Relaxed structures: Pm-3m YZn(100) on P-3m1 CaO2H2(0001)

5 cells of YZn(100) on 6 of CaO2H2(0001), with [010] along [11-20]; the film is strained by +4.5% and +0.5% in the plane and −2.3% along its normal. The learned potential PET-MAD placed the film on the substrate, for up to three pairs of terminations. DFT then relaxed up to 6 Å on each side of the interface, with the rest of the substrate held and the rest of the film rigid, and the same atoms of each slab alone.

The interface (24 Ca, 48 H, 48 O, 20 Y and 20 Zn atoms), relaxed in r2SCAN+rVV10:
160
Lattice="3.5726 0 0 0 18.5638 0 0 0 44.8" pbc="T T F"
H 1.794 1.021 6.61
H 0.008 4.114 6.61
H 1.794 7.208 6.61
H 0.008 10.303 6.61
H 1.794 13.396 6.61
H 0.008 16.49 6.61
O 1.79 1.023 7.568
O 0.004 4.117 7.568
O 1.79 7.21 7.568
O 0.004 10.305 7.568
O 1.79 13.399 7.568
O 0.004 16.492 7.568
Ca 1.792 3.085 8.701
Ca 0.005 6.179 8.701
Ca 1.792 9.273 8.701
Ca 0.005 12.367 8.701
Ca 1.792 15.461 8.701
Ca 0.005 18.555 8.701
O 0.005 2.055 9.852
O 1.792 5.149 9.852
O 0.005 8.243 9.852
O 1.792 11.337 9.852
O 0.005 14.431 9.852
O 1.792 17.525 9.852
H 0 2.052 10.813
H 1.786 5.146 10.813
H 0 8.24 10.813
H 1.786 11.334 10.813
H 0 14.428 10.813
H 1.786 17.521 10.813
H 1.784 1.031 11.393
H 3.571 4.125 11.393
H 1.784 7.219 11.393
H 3.571 10.313 11.393
H 1.784 13.407 11.393
H 3.571 16.501 11.393
O 1.786 1.031 12.354
O 0 4.125 12.354
O 1.786 7.219 12.354
O 0 10.313 12.354
O 1.786 13.407 12.354
O 0 16.501 12.354
Ca 0 0 13.503
Ca 1.786 3.094 13.503
Ca 0 6.188 13.503
Ca 1.786 9.282 13.503
Ca 0 12.376 13.503
Ca 1.786 15.47 13.503
O 0 2.063 14.652
O 1.786 5.157 14.652
O 0 8.251 14.652
O 1.786 11.345 14.652
O 0 14.438 14.652
O 1.786 17.532 14.652
H 0 2.063 15.619
H 1.786 5.157 15.619
H 0 8.251 15.619
H 1.786 11.345 15.619
H 0 14.438 15.619
H 1.786 17.532 15.619
H 1.786 1.031 16.116
H 0 4.125 16.116
H 1.786 7.219 16.116
H 0 10.313 16.116
H 1.786 13.407 16.116
H 0 16.501 16.116
O 1.786 1.031 17.084
O 0 4.125 17.084
O 1.786 7.219 17.084
O 0 10.313 17.084
O 1.786 13.407 17.084
O 0 16.501 17.084
Ca 0 0 18.233
Ca 1.786 3.094 18.233
Ca 0 6.188 18.233
Ca 1.786 9.282 18.233
Ca 0 12.376 18.233
Ca 1.786 15.47 18.233
O 0 2.063 19.381
O 1.786 5.157 19.381
O 0 8.251 19.381
O 1.786 11.345 19.381
O 0 14.438 19.381
O 1.786 17.532 19.381
H 3.545 2.062 20.345
H 1.788 5.084 20.342
H 3.563 8.207 20.343
H 1.826 11.377 20.343
H 3.531 14.45 20.344
H 1.819 17.562 20.343
H 1.774 1.113 20.843
H 0.04 10.395 20.797
H 0.03 16.488 20.84
H 1.793 7.037 20.921
H 1.748 13.465 20.89
H 3.546 4.085 20.991
O 1.807 1.053 21.804
O 3.57 10.377 21.761
O 3.567 16.492 21.803
O 1.808 7.146 21.879
O 1.796 13.454 21.853
O 3.53 4.087 21.955
Ca 1.794 9.287 22.795
Ca 0.028 18.556 22.888
Ca 0.012 12.416 22.967
Ca 1.778 15.521 22.958
Ca 1.734 3.028 23.076
Ca 0.024 6.166 23.08
O 3.448 8.292 24.095
O 1.866 11.352 24.078
O 1.879 17.654 24.135
O 3.443 1.875 24.234
O 3.51 14.582 24.187
O 1.887 5.033 24.264
H 0.321 8.989 24.698
H 1.292 10.757 24.683
H 0.419 14.014 24.892
H 1.415 5.599 24.987
H 1.371 17.344 24.962
H 0.378 2.2 25.068
Y 2.608 0.518 26.265
Y 2.744 7.965 26.439
Y 2.528 11.63 26.449
Y 2.788 15.32 26.448
Y 2.635 4.282 26.47
Zn 0.868 2.327 27.881
Zn 0.883 17.274 27.875
Zn 0.881 6.106 28.011
Zn 0.867 13.498 28.017
Zn 0.857 9.79 28.116
Y 2.674 0.514 29.746
Y 2.66 4.199 29.782
Y 2.623 7.935 29.799
Y 2.677 11.656 29.808
Y 2.614 15.401 29.776
Zn 0.864 2.372 31.506
Zn 0.864 6.085 31.506
Zn 0.864 9.798 31.506
Zn 0.864 13.511 31.506
Zn 0.864 17.223 31.506
Y 2.651 0.516 33.241
Y 2.651 4.229 33.241
Y 2.651 7.941 33.241
Y 2.651 11.654 33.241
Y 2.651 15.367 33.241
Zn 0.866 2.374 34.95
Zn 0.866 6.087 34.95
Zn 0.866 9.799 34.95
Zn 0.866 13.512 34.95
Zn 0.866 17.225 34.95
Y 2.647 0.512 36.719
Y 2.647 4.224 36.719
Y 2.647 7.937 36.719
Y 2.647 11.65 36.719
Y 2.647 15.363 36.719
Zn 0.864 2.369 38.239
Zn 0.864 6.081 38.239
Zn 0.864 9.794 38.239
Zn 0.864 13.507 38.239
Zn 0.864 17.22 38.239

The strained slab of Pm-3m YZn(100) alone (20 Y and 20 Zn atoms), relaxed in r2SCAN+rVV10:
40
Lattice="3.5726 0 0 0 18.5638 0 0 0 25.6" pbc="T T F"
Y 2.659 0.502 6.913
Y 2.661 4.215 6.911
Y 2.66 7.928 6.911
Y 2.659 11.642 6.912
Y 2.661 15.354 6.912
Zn 0.874 2.36 8.467
Zn 0.874 6.072 8.467
Zn 0.874 9.784 8.466
Zn 0.874 13.498 8.467
Zn 0.874 17.21 8.469
Y 2.663 0.503 10.266
Y 2.659 4.216 10.265
Y 2.66 7.928 10.265
Y 2.662 11.64 10.265
Y 2.657 15.353 10.266
Zn 0.874 2.359 11.986
Zn 0.874 6.072 11.986
Zn 0.874 9.784 11.986
Zn 0.874 13.497 11.986
Zn 0.874 17.21 11.986
Y 2.66 0.502 13.722
Y 2.66 4.215 13.722
Y 2.66 7.928 13.722
Y 2.66 11.641 13.722
Y 2.66 15.354 13.722
Zn 0.876 2.36 15.431
Zn 0.876 6.073 15.431
Zn 0.876 9.786 15.431
Zn 0.876 13.499 15.431
Zn 0.876 17.212 15.431
Y 2.657 0.498 17.2
Y 2.657 4.211 17.2
Y 2.657 7.924 17.2
Y 2.657 11.637 17.2
Y 2.657 15.349 17.2
Zn 0.873 2.355 18.72
Zn 0.873 6.068 18.72
Zn 0.873 9.781 18.72
Zn 0.873 13.493 18.72
Zn 0.873 17.206 18.72

The interface (24 Ca, 48 H, 48 O, 20 Y and 20 Zn atoms), relaxed in r2SCAN+rVV10:
160
Lattice="3.5726 0 0 0 18.5638 0 0 0 46.08" pbc="T T F"
H 1.794 1.021 7.107
H 0.008 4.114 7.107
H 1.794 7.208 7.107
H 0.008 10.303 7.107
H 1.794 13.396 7.107
H 0.008 16.49 7.107
O 1.79 1.023 8.065
O 0.004 4.117 8.065
O 1.79 7.21 8.065
O 0.004 10.305 8.065
O 1.79 13.399 8.065
O 0.004 16.492 8.065
Ca 1.792 3.085 9.198
Ca 0.005 6.179 9.198
Ca 1.792 9.273 9.198
Ca 0.005 12.367 9.198
Ca 1.792 15.461 9.198
Ca 0.005 18.555 9.198
O 0.005 2.055 10.349
O 1.792 5.149 10.349
O 0.005 8.243 10.349
O 1.792 11.337 10.349
O 0.005 14.431 10.349
O 1.792 17.525 10.349
H 0 2.052 11.31
H 1.786 5.146 11.31
H 0 8.24 11.31
H 1.786 11.334 11.31
H 0 14.428 11.31
H 1.786 17.521 11.31
H 1.784 1.031 11.89
H 3.571 4.125 11.89
H 1.784 7.219 11.89
H 3.571 10.313 11.89
H 1.784 13.407 11.89
H 3.571 16.501 11.89
O 1.786 1.031 12.851
O 0 4.125 12.851
O 1.786 7.219 12.851
O 0 10.313 12.851
O 1.786 13.407 12.851
O 0 16.501 12.851
Ca 0 0 14
Ca 1.786 3.094 14
Ca 0 6.188 14
Ca 1.786 9.282 14
Ca 0 12.376 14
Ca 1.786 15.47 14
O 0 2.063 15.149
O 1.786 5.157 15.149
O 0 8.251 15.149
O 1.786 11.345 15.149
O 0 14.438 15.149
O 1.786 17.532 15.149
H 0 2.063 16.116
H 1.786 5.157 16.116
H 0 8.251 16.116
H 1.786 11.345 16.116
H 0 14.438 16.116
H 1.786 17.532 16.116
H 1.786 1.031 16.614
H 0 4.125 16.614
H 1.786 7.219 16.614
H 0 10.313 16.614
H 1.786 13.407 16.614
H 0 16.501 16.614
O 1.786 1.031 17.581
O 0 4.125 17.581
O 1.786 7.219 17.581
O 0 10.313 17.581
O 1.786 13.407 17.581
O 0 16.501 17.581
Ca 0 0 18.73
Ca 1.786 3.094 18.73
Ca 0 6.188 18.73
Ca 1.786 9.282 18.73
Ca 0 12.376 18.73
Ca 1.786 15.47 18.73
O 0 2.063 19.879
O 1.786 5.157 19.879
O 0 8.251 19.879
O 1.786 11.345 19.879
O 0 14.438 19.879
O 1.786 17.532 19.879
H 0.002 2.027 20.841
H 1.786 5.201 20.841
H 0.001 8.279 20.842
H 1.786 11.384 20.842
H 0.004 14.425 20.843
H 1.775 17.472 20.841
H 1.79 13.445 21.305
H 3.563 16.544 21.348
H 1.789 0.99 21.417
H 3.572 4.077 21.355
H 1.787 7.364 21.421
H 0 10.205 21.463
O 0 4.114 22.318
O 1.787 13.409 22.267
O 0.003 16.567 22.31
O 1.786 1.066 22.378
O 1.787 7.254 22.379
O 0.001 10.212 22.427
Ca 1.787 3.1 23.441
Ca 0 6.178 23.434
Ca 0.001 12.392 23.445
Ca 1.788 15.473 23.469
Ca 0 18.557 23.52
Ca 1.788 9.285 23.625
O 1.787 5.144 24.517
O 0.002 14.444 24.523
O 1.788 11.368 24.553
O 1.787 17.561 24.556
O 0 2.145 24.817
O 0.001 8.278 24.883
H 0.001 2.954 25.366
H 1.786 5.181 25.488
H 1.787 11.484 25.514
H 0.001 14.49 25.492
H 1.786 17.532 25.524
H 0.004 7.587 25.573
Zn 3.572 1.261 26.807
Zn 3.572 9.418 26.815
Zn 3.572 16.578 27.208
Zn 3.572 12.62 27.251
Zn 0 5.311 27.407
Y 1.786 7.319 28.647
Y 1.786 3.317 28.672
Y 1.786 14.611 28.663
Y 1.786 10.842 28.788
Y 1.786 18.352 28.769
Zn 3.572 5.322 30.382
Zn 3.572 12.778 30.492
Zn 3.572 16.433 30.491
Zn 3.572 1.622 30.596
Zn 3.572 9.005 30.587
Y 1.786 3.462 32.205
Y 1.786 7.175 32.205
Y 1.786 10.888 32.205
Y 1.786 14.6 32.205
Y 1.786 18.313 32.205
Zn 3.572 1.606 33.94
Zn 3.572 5.319 33.94
Zn 3.572 9.031 33.94
Zn 3.572 12.744 33.94
Zn 3.572 16.457 33.94
Y 1.786 3.463 35.66
Y 1.786 7.176 35.66
Y 1.786 10.889 35.66
Y 1.786 14.602 35.66
Y 1.786 18.314 35.66
Zn 3.571 1.606 37.466
Zn 3.571 5.319 37.466
Zn 3.571 9.032 37.466
Zn 3.571 12.745 37.466
Zn 3.571 16.457 37.466
Y 1.784 3.459 39.034
Y 1.784 7.171 39.034
Y 1.784 10.884 39.034
Y 1.784 14.597 39.034
Y 1.784 18.31 39.034

The strained slab of Pm-3m YZn(100) alone (20 Y and 20 Zn atoms), relaxed in r2SCAN+rVV10:
40
Lattice="3.5726 0 0 0 18.5638 0 0 0 25.6" pbc="T T F"
Zn 0 1.587 6.819
Zn 3.571 5.351 6.819
Zn 0 9.03 6.823
Zn 0.002 12.746 6.818
Zn 0.001 16.491 6.822
Y 1.785 3.471 8.374
Y 1.784 7.185 8.395
Y 1.789 10.896 8.386
Y 1.787 14.611 8.379
Y 1.787 18.323 8.399
Zn 0.001 1.628 10.19
Zn 0.001 5.324 10.187
Zn 0.001 9.048 10.192
Zn 0.001 12.76 10.186
Zn 0.002 16.463 10.191
Y 1.788 3.476 11.888
Y 1.788 7.189 11.888
Y 1.788 10.902 11.888
Y 1.788 14.614 11.888
Y 1.788 18.327 11.888
Zn 0.001 1.62 13.623
Zn 0.001 5.333 13.623
Zn 0.001 9.045 13.623
Zn 0.001 12.758 13.623
Zn 0.001 16.471 13.623
Y 1.788 3.478 15.342
Y 1.788 7.19 15.342
Y 1.788 10.903 15.342
Y 1.788 14.616 15.342
Y 1.788 18.328 15.342
Zn 0.001 1.62 17.148
Zn 0.001 5.333 17.148
Zn 0.001 9.046 17.148
Zn 0.001 12.759 17.148
Zn 0.001 16.471 17.148
Y 1.786 3.473 18.716
Y 1.786 7.186 18.716
Y 1.786 10.898 18.716
Y 1.786 14.611 18.716
Y 1.786 18.324 18.716
